Relaxed structures from a DFT study of SiH4 adsorbed on bare Al(111)

They can include metastable forms and reference structures, such as a clean host or a free molecule. Learned potentials proposed many of the starting structures, and made any amorphous part.

The free adsorbate (4 H and 1 Si atoms), relaxed in r2SCAN+rVV10:
5
pbc="F F F"
Si 0 0 0
H 0.261 -1.371 -0.496
H -1.448 0.162 0.265
H 0.429 0.984 -1.021
H 0.759 0.225 1.252

A slab (64 Al, 4 H and 1 Si atoms), relaxed in r2SCAN+rVV10 with the first 32 atoms held:
69
Lattice="11.281 0 0 -5.6405 9.7697 0 0 0 24" pbc="T T F"
Al 0 1.628 5
Al 2.82 1.628 5
Al 5.641 1.628 5
Al 8.461 1.628 5
Al -1.41 4.071 5
Al 1.41 4.071 5
Al 4.23 4.071 5
Al 7.051 4.071 5
Al -2.82 6.513 5
Al 0 6.513 5
Al 2.82 6.513 5
Al 5.641 6.513 5
Al -4.23 8.956 5
Al -1.41 8.956 5
Al 1.41 8.956 5
Al 4.23 8.956 5
Al 1.41 0.814 7.303
Al 4.23 0.814 7.303
Al 7.051 0.814 7.303
Al 9.871 0.814 7.303
Al 0 3.257 7.303
Al 2.82 3.257 7.303
Al 5.641 3.257 7.303
Al 8.461 3.257 7.303
Al -1.41 5.699 7.303
Al 1.41 5.699 7.303
Al 4.23 5.699 7.303
Al 7.051 5.699 7.303
Al -2.82 8.141 7.303
Al 0 8.141 7.303
Al 2.82 8.141 7.303
Al 5.641 8.141 7.303
Al 2.803 0.008 9.624
Al 5.624 0.009 9.62
Al 8.447 0.006 9.622
Al 11.266 0.006 9.626
Al 1.396 2.448 9.625
Al 4.215 2.45 9.624
Al 7.034 2.449 9.622
Al 9.857 2.446 9.619
Al -0.013 4.889 9.611
Al 2.807 4.891 9.625
Al 5.623 4.892 9.625
Al 8.442 4.891 9.617
Al -1.428 7.336 9.611
Al 1.399 7.335 9.614
Al 4.216 7.334 9.625
Al 7.032 7.336 9.623
Al 8.438 1.637 11.948
Al -1.433 4.079 11.935
Al -2.844 6.523 11.941
Al -0.023 6.522 11.921
Al -1.433 8.966 11.946
Al 1.387 8.964 11.944
Al -0.022 1.637 11.956
Al 2.798 1.638 11.957
Al 5.618 1.638 11.952
Al 1.388 4.079 11.952
Al 4.208 4.08 11.958
Al 7.028 4.08 11.952
Al 2.797 6.521 11.954
Al 5.618 6.522 11.959
Al -4.253 8.965 11.96
Al 4.208 8.964 11.956
H 0.124 6.522 15.076
H -1.163 4.483 15.279
H -2.285 6.631 15.273
Si -1.068 5.901 15.706
H -0.94 5.971 17.183

A slab (64 Al, 4 H and 1 Si atoms), relaxed in r2SCAN+rVV10 with the first 32 atoms held:
69
Lattice="11.281 0 0 -5.6405 9.7697 0 0 0 24" pbc="T T F"
Al 0 1.628 5
Al 2.82 1.628 5
Al 5.641 1.628 5
Al 8.461 1.628 5
Al -1.41 4.071 5
Al 1.41 4.071 5
Al 4.23 4.071 5
Al 7.051 4.071 5
Al -2.82 6.513 5
Al 0 6.513 5
Al 2.82 6.513 5
Al 5.641 6.513 5
Al -4.23 8.956 5
Al -1.41 8.956 5
Al 1.41 8.956 5
Al 4.23 8.956 5
Al 1.41 0.814 7.303
Al 4.23 0.814 7.303
Al 7.051 0.814 7.303
Al 9.871 0.814 7.303
Al 0 3.257 7.303
Al 2.82 3.257 7.303
Al 5.641 3.257 7.303
Al 8.461 3.257 7.303
Al -1.41 5.699 7.303
Al 1.41 5.699 7.303
Al 4.23 5.699 7.303
Al 7.051 5.699 7.303
Al -2.82 8.141 7.303
Al 0 8.141 7.303
Al 2.82 8.141 7.303
Al 5.641 8.141 7.303
Al 2.806 0.01 9.613
Al 5.631 0.008 9.617
Al 8.448 0.007 9.626
Al 11.265 0.009 9.621
Al 7.039 2.449 9.622
Al 9.858 2.449 9.626
Al 1.395 2.451 9.624
Al 4.217 2.451 9.621
Al -0.012 4.891 9.626
Al 2.806 4.893 9.624
Al 5.626 4.892 9.621
Al 8.449 4.889 9.617
Al -1.42 7.333 9.613
Al 1.399 7.334 9.625
Al 4.215 7.336 9.624
Al 7.035 7.334 9.613
Al 2.801 1.639 11.948
Al 5.622 1.639 11.947
Al 7.033 4.081 11.946
Al -2.838 6.523 11.93
Al 5.622 6.524 11.947
Al -4.25 8.966 11.935
Al -1.428 8.966 11.931
Al -0.018 1.639 11.958
Al 8.443 1.639 11.957
Al -1.428 4.082 11.956
Al 1.392 4.081 11.958
Al 4.211 4.082 11.951
Al -0.018 6.523 11.954
Al 2.802 6.524 11.958
Al 1.392 8.965 11.956
Al 4.212 8.966 11.958
H -2.849 6.701 15.189
H -1.552 8.745 15.209
H -3.971 8.846 15.213
Si -2.79 8.092 15.702
H -2.788 8.076 17.185

A slab (64 Al, 4 H and 1 Si atoms), relaxed in r2SCAN+rVV10 with the first 32 atoms held:
69
Lattice="11.281 0 0 -5.6405 9.7697 0 0 0 24" pbc="T T F"
Al 0 1.628 5
Al 2.82 1.628 5
Al 5.641 1.628 5
Al 8.461 1.628 5
Al -1.41 4.071 5
Al 1.41 4.071 5
Al 4.23 4.071 5
Al 7.051 4.071 5
Al -2.82 6.513 5
Al 0 6.513 5
Al 2.82 6.513 5
Al 5.641 6.513 5
Al -4.23 8.956 5
Al -1.41 8.956 5
Al 1.41 8.956 5
Al 4.23 8.956 5
Al 1.41 0.814 7.303
Al 4.23 0.814 7.303
Al 7.051 0.814 7.303
Al 9.871 0.814 7.303
Al 0 3.257 7.303
Al 2.82 3.257 7.303
Al 5.641 3.257 7.303
Al 8.461 3.257 7.303
Al -1.41 5.699 7.303
Al 1.41 5.699 7.303
Al 4.23 5.699 7.303
Al 7.051 5.699 7.303
Al -2.82 8.141 7.303
Al 0 8.141 7.303
Al 2.82 8.141 7.303
Al 5.641 8.141 7.303
Al 2.805 0.009 9.623
Al 5.627 0.01 9.618
Al 8.45 0.008 9.62
Al 11.268 0.007 9.626
Al 1.398 2.449 9.626
Al 9.859 2.449 9.621
Al 4.216 2.451 9.625
Al 7.036 2.451 9.621
Al -0.012 4.889 9.615
Al 2.808 4.892 9.626
Al 5.626 4.893 9.625
Al 8.446 4.892 9.619
Al -1.426 7.336 9.612
Al 1.401 7.335 9.614
Al 4.218 7.335 9.625
Al 7.035 7.335 9.623
Al 8.443 1.639 11.946
Al -1.429 4.08 11.942
Al -2.839 6.523 11.944
Al -0.017 6.523 11.922
Al -1.428 8.966 11.941
Al 1.393 8.967 11.939
Al -0.018 1.638 11.956
Al 2.802 1.639 11.959
Al 5.622 1.639 11.952
Al 1.392 4.081 11.954
Al 4.212 4.081 11.959
Al 7.032 4.081 11.952
Al 2.802 6.523 11.954
Al 5.622 6.523 11.959
Al -4.248 8.965 11.959
Al 4.213 8.966 11.956
H -0.577 5.659 15.286
H 0.664 7.736 15.314
H -1.757 7.772 15.324
Si -0.555 7.048 15.806
H -0.548 7.025 17.289

A slab (64 Al, 4 H and 1 Si atoms), relaxed in rev-vdW-DF2 with the first 32 atoms held:
69
Lattice="11.4311 0 0 -5.7155 9.8996 0 0 0 24.3192" pbc="T T F"
Al 0 1.65 5.066
Al 2.857 1.65 5.066
Al 5.716 1.65 5.066
Al 8.573 1.65 5.066
Al -1.429 4.125 5.066
Al 1.429 4.125 5.066
Al 4.286 4.125 5.066
Al 7.145 4.125 5.066
Al -2.857 6.6 5.066
Al 0 6.6 5.066
Al 2.857 6.6 5.066
Al 5.716 6.6 5.066
Al -4.286 9.075 5.066
Al -1.429 9.075 5.066
Al 1.429 9.075 5.066
Al 4.286 9.075 5.066
Al 1.429 0.825 7.4
Al 4.286 0.825 7.4
Al 7.145 0.825 7.4
Al 10.002 0.825 7.4
Al 0 3.3 7.4
Al 2.858 3.3 7.4
Al 5.716 3.3 7.4
Al 8.573 3.3 7.4
Al -1.429 5.775 7.4
Al 1.429 5.775 7.4
Al 4.286 5.775 7.4
Al 7.145 5.775 7.4
Al -2.857 8.249 7.4
Al 0 8.249 7.4
Al 2.858 8.249 7.4
Al 5.716 8.249 7.4
Al 0.011 4.938 9.745
Al -1.424 7.419 9.738
Al 1.444 7.416 9.737
Al 0.008 9.898 9.737
Al 2.874 9.895 9.744
Al -1.417 2.468 9.753
Al 1.439 2.468 9.759
Al 4.294 2.472 9.756
Al 7.154 2.472 9.75
Al -2.85 4.944 9.751
Al 2.87 4.942 9.757
Al 5.724 4.945 9.756
Al -4.28 7.42 9.756
Al 4.3 7.418 9.757
Al -5.705 9.894 9.759
Al -2.853 9.897 9.752
Al 0.022 1.637 12.132
Al 2.88 1.637 12.133
Al 5.737 1.638 12.115
Al 8.595 1.637 12.116
Al -1.407 4.112 12.117
Al 1.452 4.112 12.13
Al 4.309 4.112 12.134
Al 7.166 4.113 12.122
Al -2.836 6.587 12.116
Al 0.022 6.585 12.087
Al 2.882 6.586 12.123
Al 5.738 6.587 12.134
Al -4.264 9.062 12.134
Al -1.408 9.063 12.097
Al 1.453 9.063 12.086
Al 4.309 9.061 12.13
H 0.143 6.771 15.325
H 1.37 8.872 15.322
H -1.063 8.884 15.357
Si 0.158 8.172 15.839
H 0.18 8.162 17.33

A slab (64 Al, 4 H and 1 Si atoms), relaxed in vdW-DF2 with the first 32 atoms held:
69
Lattice="11.5698 0 0 -5.7849 10.0198 0 0 0 24.6144" pbc="T T F"
Al 0 1.67 5.128
Al 2.892 1.67 5.128
Al 5.785 1.67 5.128
Al 8.678 1.67 5.128
Al -1.446 4.175 5.128
Al 1.446 4.175 5.128
Al 4.338 4.175 5.128
Al 7.231 4.175 5.128
Al -2.892 6.68 5.128
Al 0 6.68 5.128
Al 2.892 6.68 5.128
Al 5.785 6.68 5.128
Al -4.338 9.185 5.128
Al -1.446 9.185 5.128
Al 1.446 9.185 5.128
Al 4.338 9.185 5.128
Al 1.446 0.835 7.49
Al 4.338 0.835 7.49
Al 7.231 0.835 7.49
Al 10.124 0.835 7.49
Al 0 3.34 7.49
Al 2.892 3.34 7.49
Al 5.785 3.34 7.49
Al 8.678 3.34 7.49
Al -1.446 5.845 7.49
Al 1.446 5.845 7.49
Al 4.338 5.845 7.49
Al 7.231 5.845 7.49
Al -2.892 8.349 7.49
Al 0 8.349 7.49
Al 2.892 8.349 7.49
Al 5.785 8.349 7.49
Al -1.421 2.49 9.873
Al 1.47 2.491 9.879
Al 4.36 2.495 9.875
Al 7.254 2.494 9.869
Al -2.872 4.996 9.869
Al 0.025 4.99 9.864
Al 2.919 4.994 9.877
Al 5.807 4.997 9.875
Al -4.319 7.502 9.875
Al -1.428 7.5 9.854
Al 1.476 7.498 9.855
Al 4.366 7.5 9.877
Al -5.761 10.006 9.879
Al -2.876 10.01 9.869
Al 0.022 10.012 9.854
Al 2.922 10.008 9.864
Al 0.039 6.656 12.24
Al -1.408 9.163 12.243
Al 1.487 9.163 12.239
Al 0.039 1.647 12.292
Al 2.933 1.647 12.293
Al 5.824 1.648 12.272
Al 8.716 1.647 12.274
Al -1.408 4.153 12.275
Al 1.487 4.153 12.29
Al 4.379 4.152 12.294
Al 7.27 4.152 12.28
Al -2.854 6.657 12.273
Al 2.933 6.657 12.284
Al 5.825 6.656 12.294
Al -4.299 9.161 12.293
Al 4.378 9.161 12.29
H 0.061 6.919 15.771
H -1.133 9.017 15.759
H 1.28 9.003 15.77
Si 0.067 8.314 16.267
H 0.061 8.319 17.747

The free adsorbate (4 H and 1 Si atoms), relaxed in rev-vdW-DF2:
5
pbc="F F F"
Si 0 0 0
H 0.262 -1.378 -0.499
H -1.455 0.163 0.266
H 0.431 0.989 -1.026
H 0.762 0.226 1.259

The free adsorbate (4 H and 1 Si atoms), relaxed in vdW-DF2:
5
pbc="F F F"
Si 0 0 0
H 0.26 -1.369 -0.495
H -1.445 0.162 0.264
H 0.428 0.982 -1.019
H 0.757 0.224 1.249
